Relaxed crystal structures

LiMo4S8 (R3m), relaxed in r2SCAN:
{"group": "R3m", "cell": {"a": 6.436, "c": 19.88}, "sites": [["Li", "3a", 0, 0, 0.8333], ["Mo", "3a", 0, 0, -0.0033], ["Mo", "9b", 0.4927, 0.5073, -0.0048], ["S", "3a", 0, 0, 0.2479], ["S", "9b", 0.4992, 0.5008, 0.2523], ["S", "3a", 0, 0, 0.4091], ["S", "9b", 0.4982, 0.5018, 0.4057]]}

LiNb4S8 (R3m), relaxed in r2SCAN:
{"group": "R3m", "cell": {"a": 6.714, "c": 19.513}, "sites": [["Li", "3a", 0, 0, 0.8333], ["Nb", "3a", 0, 0, 0.0003], ["Nb", "9b", 0.4928, 0.5072, -0.0019], ["S", "3a", 0, 0, 0.2491], ["S", "9b", 0.4999, 0.5001, 0.2535], ["S", "3a", 0, 0, 0.4136], ["S", "9b", 0.4981, 0.5019, 0.4107]]}

LiRh4S8 (P-3m1), relaxed in r2SCAN:
{"group": "P-3m1", "cell": {"a": 7.05, "c": 5.184}, "sites": [["Li", "1b", 0, 0, 0.5], ["Rh", "1a", 0, 0, 0], ["Rh", "3e", 0.5, 0, 0], ["S", "2d", "1/3", "2/3", 0.7628], ["S", "6i", 0.1689, 0.8311, 0.2334]]}

NaPd4S8 (P-1), no spin, relaxed in r2SCAN:
{"group": "P-1", "cell": {"a": 7.928, "b": 7.95, "c": 6.698, "alpha": 47.11, "beta": 78.61, "gamma": 91}, "sites": [["Na", "1f", 0.5, 0, 0.5], ["Pd", "1a", 0, 0, 0], ["Pd", "1c", 0, 0.5, 0], ["Pd", "1d", 0.5, 0, 0], ["Pd", "1e", 0.5, 0.5, 0], ["S", "2i", 0.3364, 0.6695, 0.1348], ["S", "2i", 0.8395, 0.1825, 0.1121], ["S", "2i", 0.2312, 0.0704, 0.124], ["S", "2i", 0.7323, 0.5707, 0.1226]]}

LiSn4S8 (P-3m1), relaxed in r2SCAN:
{"group": "P-3m1", "cell": {"a": 7.395, "c": 6.464}, "sites": [["Li", "1b", 0, 0, 0.5], ["Sn", "1a", 0, 0, 0], ["Sn", "3e", 0.5, 0, 0], ["S", "2d", "1/3", "2/3", 0.7775], ["S", "6i", 0.1645, 0.8355, 0.2318]]}

KPd4S8 (P-1), relaxed in r2SCAN:
{"group": "P-1", "cell": {"a": 7.932, "b": 7.949, "c": 7.036, "alpha": 51.99, "beta": 84.44, "gamma": 90.93}, "sites": [["K", "1f", 0.5, 0, 0.5], ["Pd", "1a", 0, 0, 0], ["Pd", "1c", 0, 0.5, 0], ["Pd", "1d", 0.5, 0, 0], ["Pd", "1e", 0.5, 0.5, 0], ["S", "2i", 0.3488, 0.6874, 0.1094], ["S", "2i", 0.8498, 0.192, 0.1013], ["S", "2i", 0.2428, 0.0859, 0.1018], ["S", "2i", 0.7436, 0.582, 0.1072]]}
